Relaxed surfaces of AlZn2 (I4/mmm)

Miller indices refer to the conventional cell with roughly a = 2.8 Å, c = 11.7 Å. A slab's termination, or an adsorbate's site, needn't be the most stable one. Unless it was free, the lattice is the bulk crystal's, which may come from another functional.

A (103) slab (4 Al and 8 Zn atoms), relaxed in RPBE:
12
Lattice="2.8397 0 0 -1.4198 7.3974 0 0 0 20.919" pbc="T T F"
Zn 1.422 0.883 6.874
Zn 0.005 3.307 6.93
Al 1.425 5.82 7
Zn 0.004 1.663 9.301
Al 1.421 4.127 9.305
Zn 0.004 6.636 9.313
Al 1.419 2.492 11.614
Zn -0.004 4.956 11.618
Zn 1.416 7.38 11.606
Al 1.414 0.799 13.919
Zn -0.005 3.312 13.989
Zn 1.417 5.736 14.045

A (103) slab with Cl added as an adsorbate (12 Al, 1 Cl and 24 Zn atoms), relaxed in RPBE with the first 18 atoms held:
37
Lattice="8.5191 0 0 -4.2595 7.3974 0 0 0 20.919" pbc="T T F"
Zn 1.422 0.883 5.624
Zn 4.262 0.883 5.624
Zn 7.102 0.883 5.624
Zn 0.005 3.307 5.68
Zn 2.845 3.307 5.68
Zn 5.685 3.307 5.68
Al -1.414 5.82 5.75
Al 1.425 5.82 5.75
Al 4.265 5.82 5.75
Zn 0.004 1.663 8.051
Zn 2.843 1.663 8.051
Zn 5.683 1.663 8.051
Al -1.419 4.127 8.055
Al 1.421 4.127 8.055
Al 4.261 4.127 8.055
Zn -2.836 6.636 8.063
Zn 0.004 6.636 8.063
Zn 2.844 6.636 8.063
Al 1.42 2.472 10.343
Al 4.266 2.472 10.343
Zn -2.831 4.964 10.329
Zn -0.005 4.964 10.33
Zn 2.842 4.963 10.322
Zn -1.417 7.387 10.337
Zn 5.715 0.012 10.372
Zn 8.49 0.012 10.372
Al 7.102 2.445 10.439
Al 1.419 0.839 12.582
Al 4.265 0.84 12.582
Zn 2.841 3.33 12.7
Zn 0.038 3.356 12.708
Zn 5.644 3.357 12.708
Zn -1.418 5.754 12.764
Zn 1.432 5.777 12.762
Zn 4.25 5.777 12.762
Al 7.102 0.88 13.174
Cl 7.103 0.979 15.368

A (103) slab with OH added as an adsorbate (12 Al, 1 H, 1 O and 24 Zn atoms), relaxed in RPBE with the first 18 atoms held:
38
Lattice="8.5191 0 0 -4.2595 7.3974 0 0 0 20.919" pbc="T T F"
Zn 1.422 0.883 5.624
Zn 4.262 0.883 5.624
Zn 7.102 0.883 5.624
Zn 0.005 3.307 5.68
Zn 2.845 3.307 5.68
Zn 5.685 3.307 5.68
Al -1.414 5.82 5.75
Al 1.425 5.82 5.75
Al 4.265 5.82 5.75
Zn 0.004 1.663 8.051
Zn 2.843 1.663 8.051
Zn 5.683 1.663 8.051
Al -1.419 4.127 8.055
Al 1.421 4.127 8.055
Al 4.261 4.127 8.055
Zn -2.836 6.636 8.063
Zn 0.004 6.636 8.063
Zn 2.844 6.636 8.063
Zn 2.842 5.044 10.25
Zn 0.009 0.013 10.311
Zn 5.677 0.013 10.311
Al -1.417 2.491 10.34
Zn 0.018 4.932 10.307
Zn 5.667 4.932 10.307
Al 1.438 2.456 10.434
Al 4.247 2.457 10.434
Zn -1.416 7.356 10.555
Zn 2.842 3.676 12.546
Al 7.102 0.832 12.606
Al 1.377 0.807 12.712
Al 4.307 0.807 12.711
Zn 0.031 3.282 12.749
Zn 5.653 3.281 12.75
Zn -1.417 5.561 12.702
Zn 1.342 5.823 12.811
Zn 4.343 5.823 12.811
O 2.842 0.996 13.968
H 2.843 1.793 14.537

A (103) slab with OH added as an adsorbate (12 Al, 1 H, 1 O and 24 Zn atoms), relaxed in RPBE with the first 18 atoms held:
38
Lattice="8.5191 0 0 -4.2595 7.3974 0 0 0 20.919" pbc="T T F"
Zn 1.422 0.883 5.624
Zn 4.262 0.883 5.624
Zn 7.102 0.883 5.624
Zn 0.005 3.307 5.68
Zn 2.845 3.307 5.68
Zn 5.685 3.307 5.68
Al -1.414 5.82 5.75
Al 1.425 5.82 5.75
Al 4.265 5.82 5.75
Zn 0.004 1.663 8.051
Zn 2.843 1.663 8.051
Zn 5.683 1.663 8.051
Al -1.419 4.127 8.055
Al 1.421 4.127 8.055
Al 4.261 4.127 8.055
Zn -2.836 6.636 8.063
Zn 0.004 6.636 8.063
Zn 2.844 6.636 8.063
Al -1.416 2.475 10.34
Al 4.259 2.475 10.34
Zn -2.839 4.962 10.323
Zn 0.008 4.959 10.324
Zn 2.834 4.959 10.325
Zn 1.42 7.38 10.34
Zn 0.03 0.01 10.363
Zn 2.806 0.01 10.367
Al 1.421 2.435 10.449
Al 4.244 0.843 12.574
Al 7.104 0.842 12.575
Zn 5.679 3.335 12.688
Zn -0.033 3.358 12.717
Zn 2.87 3.356 12.712
Zn -1.431 5.773 12.747
Zn 1.419 5.759 12.746
Zn 4.266 5.775 12.753
Al 1.405 0.881 13.265
O 1.256 0.905 15.016
H 2.028 0.994 15.591

A (103) slab (12 Al and 24 Zn atoms), relaxed in RPBE with the first 18 atoms held:
36
Lattice="8.5191 0 0 -4.2595 7.3974 0 0 0 20.919" pbc="T T F"
Zn 1.422 0.883 5.624
Zn 4.262 0.883 5.624
Zn 7.102 0.883 5.624
Zn 0.005 3.307 5.68
Zn 2.845 3.307 5.68
Zn 5.685 3.307 5.68
Al -1.414 5.82 5.75
Al 1.425 5.82 5.75
Al 4.265 5.82 5.75
Zn 0.004 1.663 8.051
Zn 2.843 1.663 8.051
Zn 5.683 1.663 8.051
Al -1.419 4.127 8.055
Al 1.421 4.127 8.055
Al 4.261 4.127 8.055
Zn -2.836 6.636 8.063
Zn 0.004 6.636 8.063
Zn 2.844 6.636 8.063
Zn -2.839 4.936 10.324
Zn 0.004 4.936 10.324
Zn 2.842 4.938 10.327
Zn -1.416 7.36 10.328
Zn 1.422 7.362 10.329
Zn 4.266 7.362 10.329
Al 1.423 2.454 10.356
Al 4.259 2.454 10.356
Al 7.101 2.456 10.351
Al 1.43 0.751 12.583
Al 4.265 0.751 12.583
Al 7.107 0.761 12.58
Zn 0.01 3.259 12.742
Zn 2.845 3.261 12.744
Zn 5.68 3.259 12.742
Zn -1.413 5.671 12.797
Zn 1.427 5.68 12.798
Zn 4.265 5.68 12.798
